Relaxed structures from a DFT study of Rh on W's site at the 1/2⟨111⟩ edge dislocation in W (Im-3m)

They can include metastable forms and reference structures, such as a clean host or a free molecule. Learned potentials proposed many of the starting structures, and made any amorphous part.

The defect in the dipole's cell (RhW608), relaxed in PBEsol with the first 428 atoms held:
609
Lattice="39.8148 0 0 0.4843 31.2347 -2.5757 0 0 7.7272" pbc="T T T"
W 19.298 15.622 -1.289
W 0.711 15.689 -1.291
W 3.355 15.82 -1.294
W 16.659 15.759 -1.286
W 6.01 15.929 -1.294
W 14.012 15.882 -1.284
W 8.679 15.984 -1.291
W 11.351 15.967 -1.287
W 0.592 20.234 -1.29
W 3.272 20.339 -1.292
W 16.762 20.297 -1.286
W 5.967 20.417 -1.292
W 11.377 20.444 -1.288
W 14.076 20.389 -1.286
W 8.672 20.455 -1.29
W 0.388 24.712 -1.285
W 3.152 24.807 -1.289
W 16.925 24.777 -1.291
W 5.909 24.88 -1.291
W 8.663 24.918 -1.29
W 11.415 24.911 -1.289
W 14.168 24.861 -1.289
W 19.92 29.047 -1.291
W 40.011 29.091 -1.287
W 3.028 29.21 -1.289
W 17.08 29.177 -1.29
W 5.849 29.31 -1.29
W 14.257 29.289 -1.29
W 8.653 29.368 -1.291
W 11.45 29.361 -1.29
W 5.374 9.097 -0.057
W 7.901 9.272 -0.063
W 0.574 0.068 -0.001
W 17.627 0.074 -0.002
W 3.426 0.197 -0.001
W 14.772 0.211 -0.003
W 6.273 0.311 -0.003
W 11.928 0.324 0
W 9.102 0.365 -0.002
W 26.237 4.12 -0.001
W 29.012 4.095 0
W 31.789 4.123 0.001
W 23.455 4.192 0
W 34.573 4.195 0
W 20.657 4.295 0.002
W 37.372 4.295 -0.003
W 0.37 4.408 -0.006
W 17.84 4.415 0.005
W 3.21 4.536 -0.01
W 14.991 4.553 0.006
W 6.105 4.687 -0.01
W 12.079 4.715 -0.001
W 9.093 4.819 0
W 23.569 8.638 -0.002
W 26.292 8.576 -0.002
W 29.019 8.553 -0.001
W 31.748 8.574 0.001
W 34.474 8.634 0.002
W 20.855 8.729 0.001
W 37.193 8.722 -0.002
W 18.154 8.838 0.008
W 39.901 8.827 -0.008
W 2.76 8.949 -0.023
W 15.489 8.968 0.026
W 10.375 9.293 0.041
W 37.052 13.234 0.002
W 21.007 13.252 -0.003
W 18.364 13.384 -0.001
W 39.701 13.363 0
W 2.523 13.502 -0.004
W 15.731 13.528 0.002
W 5.157 13.643 -0.005
W 7.801 13.742 -0.004
W 13.098 13.666 0.002
W 10.452 13.753 0
W 18.472 17.949 0.001
W 39.592 17.923 -0.003
W 2.43 18.047 -0.005
W 5.097 18.148 -0.005
W 15.82 18.071 0.002
W 7.779 18.21 -0.003
W 10.468 18.217 0
W 13.151 18.166 0.002
W 2.308 22.552 -0.002
W 5.031 22.632 -0.004
W 15.933 22.578 -0.001
W 7.758 22.681 -0.003
W 10.486 22.687 -0.001
W 13.212 22.651 0
W 18.875 26.91 -0.005
W 39.164 26.873 0.003
W 2.158 26.983 0
W 16.072 27.02 -0.002
W 4.952 27.076 -0.002
W 7.733 27.134 -0.003
W 10.508 27.145 -0.002
W 13.285 27.104 -0.001
W 21.919 31.124 0
W 36.119 31.087 -0.002
W 38.972 31.217 -0.001
W 12.895 9.13 0.063
W 7.845 6.914 1.249
W 25.276 1.925 1.288
W 28.078 1.872 1.288
W 30.875 1.887 1.288
W 22.458 2.027 1.288
W 33.685 1.962 1.288
W 36.509 2.071 1.286
W 19.623 2.152 1.289
W 39.346 2.193 1.285
W 2.385 2.325 1.284
W 16.77 2.29 1.288
W 13.895 2.44 1.286
W 5.261 2.468 1.286
W 8.141 2.579 1.282
W 11.014 2.568 1.288
W 28.098 6.325 1.287
W 30.85 6.332 1.288
W 22.591 6.436 1.289
W 25.346 6.362 1.287
W 33.605 6.383 1.288
W 19.829 6.534 1.292
W 36.365 6.465 1.286
W 17.058 6.646 1.3
W 39.13 6.564 1.281
W 2.091 6.674 1.271
W 4.908 6.789 1.259
W 14.248 6.765 1.31
W 11.331 6.902 1.325
W 25.418 10.831 1.284
W 28.12 10.79 1.286
W 30.826 10.796 1.288
W 33.528 10.847 1.29
W 22.728 10.913 1.284
W 36.219 10.936 1.29
W 20.054 11.022 1.287
W 38.894 11.047 1.287
W 17.401 11.149 1.293
W 1.731 11.175 1.279
W 4.355 11.326 1.27
W 14.775 11.3 1.302
W 6.958 11.479 1.267
W 9.565 11.543 1.288
W 12.173 11.461 1.306
W 38.766 15.598 1.287
W 1.592 15.734 1.284
W 17.539 15.714 1.289
W 14.896 15.844 1.292
W 4.239 15.86 1.281
W 12.24 15.945 1.29
W 6.899 15.955 1.283
W 9.57 15.986 1.287
W 1.483 20.271 1.284
W 17.653 20.261 1.288
W 4.169 20.369 1.283
W 6.868 20.435 1.285
W 12.278 20.431 1.289
W 14.973 20.361 1.29
W 9.574 20.457 1.287
W 1.309 24.746 1.289
W 17.845 24.745 1.283
W 4.072 24.835 1.286
W 15.086 24.836 1.286
W 6.828 24.898 1.285
W 9.58 24.921 1.286
W 12.332 24.899 1.287
W 38.115 29.006 1.289
W 1.141 29.131 1.288
W 18.025 29.135 1.285
W 3.97 29.246 1.286
W 6.786 29.336 1.285
W 12.383 29.343 1.285
W 15.196 29.255 1.286
W 9.586 29.374 1.285
W 3.644 8.994 2.544
W 6.228 9.16 2.504
W 8.746 9.3 2.54
W 18.579 0.028 2.575
W 1.525 0.112 2.575
W 4.377 0.238 2.574
W 15.724 0.166 2.573
W 7.218 0.338 2.571
W 12.874 0.291 2.574
W 10.042 0.362 2.574
W 27.163 4.106 2.575
W 29.937 4.099 2.576
W 32.716 4.143 2.576
W 24.384 4.164 2.575
W 35.505 4.226 2.575
W 21.591 4.258 2.577
W 38.308 4.331 2.572
W 1.313 4.449 2.568
W 18.781 4.373 2.579
W 15.946 4.505 2.583
W 4.167 4.583 2.566
W 7.089 4.737 2.574
W 13.058 4.661 2.581
W 10.076 4.81 2.566
W 24.476 8.614 2.573
W 27.2 8.563 2.574
W 29.928 8.555 2.576
W 32.656 8.59 2.577
W 21.758 8.696 2.575
W 35.381 8.661 2.577
W 19.052 8.8 2.581
W 38.098 8.755 2.572
W 0.982 8.865 2.564
W 16.375 8.921 2.593
W 13.754 9.07 2.625
W 11.222 9.255 2.642
W 21.891 13.211 2.572
W 19.244 13.339 2.574
W 37.936 13.276 2.577
W 0.766 13.408 2.574
W 16.608 13.479 2.577
W 3.401 13.55 2.571
W 13.976 13.623 2.578
W 6.037 13.683 2.571
W 11.336 13.732 2.577
W 8.685 13.758 2.573
W 0.66 17.966 2.572
W 16.705 18.033 2.577
W 3.317 18.084 2.57
W 14.043 18.138 2.578
W 5.99 18.174 2.571
W 8.675 18.219 2.573
W 11.364 18.205 2.576
W 0.498 22.487 2.577
W 16.838 22.548 2.574
W 3.215 22.581 2.572
W 14.12 22.63 2.576
W 5.939 22.653 2.572
W 8.667 22.688 2.573
W 11.395 22.68 2.575
W 40.102 26.911 2.577
W 3.09 27.016 2.574
W 17.005 26.986 2.572
W 5.88 27.1 2.573
W 8.658 27.144 2.573
W 11.433 27.137 2.574
W 14.212 27.08 2.574
W 22.871 31.078 2.576
W 37.07 31.13 2.574
W 20.015 31.216 2.575
W 3.022 6.712 3.841
W 5.87 6.835 3.829
W 5.223 11.382 3.842
W 7.826 11.514 3.846
W 26.212 1.9 3.864
W 29.01 1.869 3.864
W 31.81 1.906 3.864
W 23.399 1.989 3.863
W 34.625 1.996 3.863
W 20.57 2.109 3.864
W 37.454 2.111 3.861
W 0.48 2.236 3.86
W 17.724 2.243 3.864
W 3.342 2.372 3.86
W 14.856 2.39 3.862
W 6.223 2.512 3.862
W 11.973 2.532 3.86
W 9.099 2.584 3.859
W 26.263 6.345 3.862
W 29.015 6.322 3.863
W 31.768 6.345 3.864
W 23.51 6.408 3.863
W 34.524 6.407 3.863
W 20.75 6.499 3.866
W 37.286 6.497 3.86
W 0.238 6.599 3.854
W 17.984 6.607 3.872
W 15.193 6.724 3.884
W 8.96 6.919 3.85
W 12.319 6.864 3.899
W 26.318 10.813 3.861
W 29.022 10.786 3.862
W 31.728 10.808 3.864
W 23.624 10.882 3.859
W 34.427 10.874 3.866
W 20.943 10.983 3.861
W 37.113 10.971 3.865
W 18.283 11.105 3.866
W 39.78 11.088 3.86
W 2.609 11.222 3.852
W 15.648 11.246 3.874
W 13.041 11.413 3.883
W 10.437 11.53 3.874
W 39.646 15.643 3.862
W 18.419 15.668 3.863
W 2.473 15.778 3.858
W 15.778 15.802 3.867
W 5.124 15.897 3.857
W 13.127 15.916 3.867
W 7.788 15.974 3.86
W 10.46 15.981 3.864
W 2.377 20.306 3.859
W 15.868 20.331 3.865
W 5.068 20.395 3.859
W 7.77 20.447 3.861
W 13.178 20.412 3.865
W 10.476 20.453 3.863
W 2.231 24.778 3.863
W 16.005 24.808 3.861
W 4.99 24.859 3.861
W 7.746 24.911 3.861
W 10.498 24.919 3.862
W 13.25 24.882 3.862
W 39.063 29.049 3.864
W 18.971 29.092 3.86
W 2.086 29.171 3.863
W 16.137 29.217 3.861
W 4.91 29.28 3.861
W 13.319 29.319 3.861
W 7.72 29.356 3.861
W 10.518 29.371 3.861
W 16.676 0.12 5.149
W 5.325 0.277 5.149
W 13.822 0.253 5.149
W 8.161 0.356 5.148
W 36.438 4.259 5.149
W 39.246 4.369 5.146
W 2.259 4.491 5.142
W 5.133 4.634 5.141
W 11.078 4.768 5.137
W 25.384 8.593 5.149
W 39.001 8.79 5.146
W 1.873 8.905 5.135
W 4.513 9.043 5.108
W 7.064 9.223 5.073
W 20.125 13.295 5.148
W 1.645 13.455 5.149
W 4.278 13.598 5.146
W 6.918 13.717 5.147
W 1.544 18.008 5.147
W 4.206 18.118 5.146
W 6.884 18.195 5.147
W 17.742 22.515 5.148
W 4.122 22.608 5.147
W 6.848 22.669 5.148
W 17.939 26.949 5.147
W 6.806 27.119 5.148
W 9.583 27.148 5.149
W 15.141 27.052 5.149
W 39.438 0.025 5.15
W 2.475 0.155 5.151
W 10.984 0.347 5.151
W 25.311 4.14 5.151
W 28.088 4.098 5.151
W 30.863 4.108 5.152
W 22.524 4.224 5.152
W 33.644 4.167 5.151
W 19.72 4.334 5.154
W 16.896 4.459 5.158
W 14.028 4.606 5.156
W 8.095 4.783 5.159
W 28.11 8.556 5.15
W 30.838 8.562 5.152
W 33.565 8.611 5.153
W 22.663 8.666 5.15
W 36.287 8.69 5.151
W 19.952 8.763 5.154
W 17.263 8.878 5.163
W 14.616 9.017 5.187
W 12.057 9.2 5.225
W 9.556 9.3 5.156
W 36.167 13.195 5.154
W 38.819 13.319 5.152
W 17.486 13.431 5.151
W 14.854 13.577 5.154
W 12.218 13.703 5.154
W 9.568 13.762 5.15
W 17.589 17.992 5.153
W 14.932 18.106 5.154
W 9.572 18.221 5.15
W 12.259 18.189 5.153
W 1.403 22.52 5.151
W 15.027 22.606 5.151
W 9.577 22.69 5.15
W 12.304 22.668 5.151
W 1.223 26.947 5.152
W 4.022 27.047 5.15
W 12.358 27.123 5.15
W 35.168 31.045 5.15
W 20.968 31.17 5.151
W 38.021 31.173 5.15
W 27.145 1.883 6.44
W 29.943 1.875 6.44
W 32.746 1.932 6.439
W 24.338 1.955 6.439
W 35.567 2.032 6.438
W 21.515 2.067 6.44
W 18.675 2.197 6.44
W 38.399 2.151 6.436
W 1.431 2.28 6.436
W 15.814 2.339 6.439
W 4.301 2.42 6.437
W 12.933 2.49 6.436
W 7.182 2.55 6.436
W 10.057 2.582 6.439
W 27.181 6.332 6.438
W 29.933 6.325 6.439
W 24.428 6.383 6.439
W 32.686 6.362 6.44
W 35.444 6.435 6.438
W 21.671 6.467 6.441
W 38.208 6.53 6.435
W 1.163 6.636 6.426
W 18.907 6.569 6.446
W 3.961 6.749 6.413
W 6.849 6.882 6.393
W 27.219 10.799 6.437
W 29.924 10.788 6.439
W 32.629 10.825 6.441
W 21.835 10.947 6.436
W 24.52 10.855 6.435
W 35.324 10.903 6.442
W 38.005 11.008 6.439
W 0.849 11.131 6.433
W 19.167 11.063 6.44
W 16.523 11.196 6.447
W 3.483 11.273 6.424
W 6.089 11.435 6.417
W 8.694 11.537 6.429
W 16.128 6.685 6.456
W 13.293 6.811 6.466
W 10.273 6.922 6.451
W 13.906 11.357 6.457
W 11.304 11.501 6.455
W 29.901 19.7 -1.288
W 27.301 19.755 -1.296
W 32.499 19.821 -1.256
W 24.695 19.896 -1.31
W 35.107 19.976 -1.272
W 22.077 20.051 -1.3
W 37.745 20.113 -1.282
W 19.431 20.182 -1.291
W 28.328 24.245 -1.289
W 25.296 24.442 -1.327
W 34.642 24.497 -1.262
W 22.468 24.561 -1.308
W 37.435 24.606 -1.275
W 19.689 24.674 -1.297
W 28.542 28.646 -1.29
W 25.667 28.748 -1.289
W 31.409 28.684 -1.284
W 34.294 28.824 -1.287
W 22.782 28.905 -1.29
W 37.165 28.963 -1.286
W 31.786 24.36 -1.235
W 26.556 22.08 -0.097
W 29.024 13.023 -0.001
W 31.712 13.05 0.003
W 23.664 13.138 -0.005
W 26.338 13.056 -0.005
W 34.39 13.125 0.003
W 26.379 17.543 -0.005
W 29.027 17.483 0
W 31.677 17.531 0.004
W 23.744 17.67 -0.007
W 34.315 17.65 0.006
W 21.113 17.815 -0.003
W 36.949 17.79 0.002
Rh 29.03 21.852 -0.004
W 23.991 22.232 -0.042
W 34.065 22.208 0.044
W 36.715 22.338 0.016
W 21.339 22.367 -0.016
W 18.645 22.48 -0.005
W 39.409 22.451 0.004
W 27.528 26.444 0.006
W 30.503 26.433 -0.005
W 24.569 26.64 -0.011
W 33.467 26.615 0.013
W 21.701 26.786 -0.01
W 36.338 26.752 0.009
W 27.613 30.89 -0.002
W 30.433 30.882 0.003
W 24.776 30.988 -0.001
W 33.267 30.964 0.002
W 31.503 22.06 0.098
W 26.25 24.375 1.239
W 25.468 15.327 1.281
W 28.136 15.263 1.285
W 30.808 15.271 1.29
W 33.472 15.35 1.294
W 22.819 15.444 1.283
W 36.122 15.467 1.291
W 20.178 15.576 1.285
W 28.156 19.707 1.287
W 30.757 19.744 1.295
W 25.56 19.84 1.256
W 33.363 19.874 1.309
W 22.952 20.002 1.273
W 35.982 20.024 1.3
W 20.314 20.14 1.282
W 38.628 20.154 1.29
W 29.685 24.244 1.294
W 32.74 24.421 1.331
W 23.4 24.522 1.264
W 35.575 24.533 1.31
W 20.611 24.637 1.276
W 38.357 24.642 1.297
W 29.496 28.643 1.292
W 26.63 28.7 1.286
W 32.371 28.727 1.289
W 23.742 28.854 1.287
W 35.254 28.873 1.29
W 20.871 29.001 1.285
W 27.387 21.988 2.45
W 24.852 22.177 2.521
W 27.232 13.038 2.572
W 29.921 13.026 2.577
W 24.554 13.107 2.57
W 32.606 13.07 2.579
W 35.278 13.16 2.579
W 27.256 17.502 2.575
W 29.911 17.491 2.575
W 24.62 17.626 2.568
W 32.555 17.569 2.577
W 35.192 17.697 2.581
W 21.989 17.767 2.571
W 37.828 17.835 2.576
W 19.354 17.905 2.576
W 29.85 21.936 2.644
W 32.353 22.094 2.648
W 22.224 22.324 2.554
W 34.947 22.253 2.607
W 19.547 22.444 2.568
W 37.611 22.378 2.587
W 28.53 26.397 2.574
W 31.5 26.493 2.579
W 25.542 26.58 2.568
W 22.65 26.741 2.565
W 34.433 26.665 2.588
W 37.284 26.794 2.583
W 19.814 26.871 2.569
W 25.724 30.949 2.573
W 28.553 30.874 2.576
W 31.375 30.9 2.58
W 34.217 31.003 2.577
W 26.426 19.791 3.837
W 23.825 19.948 3.844
W 27.264 24.321 3.819
W 24.348 24.48 3.835
W 21.538 24.599 3.847
W 26.356 15.3 3.859
W 29.026 15.252 3.863
W 31.698 15.292 3.867
W 23.701 15.402 3.858
W 34.356 15.386 3.868
W 21.058 15.531 3.86
W 37.004 15.51 3.866
W 29.029 19.693 3.863
W 31.632 19.776 3.889
W 34.234 19.923 3.883
W 21.197 20.096 3.855
W 36.861 20.069 3.872
W 18.543 20.222 3.863
W 39.516 20.195 3.863
W 30.764 24.311 3.912
W 33.692 24.457 3.894
W 36.507 24.569 3.881
W 18.766 24.71 3.857
W 39.281 24.678 3.869
W 27.588 28.663 3.859
W 30.45 28.653 3.87
W 24.707 28.799 3.863
W 33.331 28.773 3.864
W 36.211 28.919 3.866
W 21.826 28.954 3.861
W 28.128 13.029 5.149
W 25.445 13.079 5.147
W 22.777 13.174 5.146
W 25.502 17.584 5.149
W 22.868 17.719 5.145
W 28.211 21.942 5.077
W 25.708 22.117 5.082
W 23.109 22.28 5.122
W 20.442 22.407 5.14
W 26.533 26.51 5.15
W 23.604 26.693 5.14
W 20.755 26.829 5.143
W 26.67 30.915 5.148
W 30.818 13.033 5.153
W 33.499 13.097 5.155
W 28.143 17.495 5.151
W 30.799 17.494 5.151
W 33.437 17.608 5.158
W 36.071 17.743 5.156
W 20.234 17.861 5.15
W 38.709 17.88 5.15
W 33.206 22.153 5.209
W 35.83 22.296 5.174
W 38.507 22.415 5.159
W 29.502 26.393 5.156
W 32.492 26.558 5.161
W 35.388 26.71 5.163
W 38.226 26.834 5.157
W 29.494 30.871 5.153
W 32.32 30.929 5.154
W 23.825 31.031 5.151
W 30.673 21.974 5.276
W 27.245 15.277 6.436
W 29.916 15.26 6.44
W 32.587 15.316 6.444
W 24.584 15.364 6.432
W 35.24 15.426 6.443
W 21.938 15.487 6.435
W 37.884 15.554 6.44
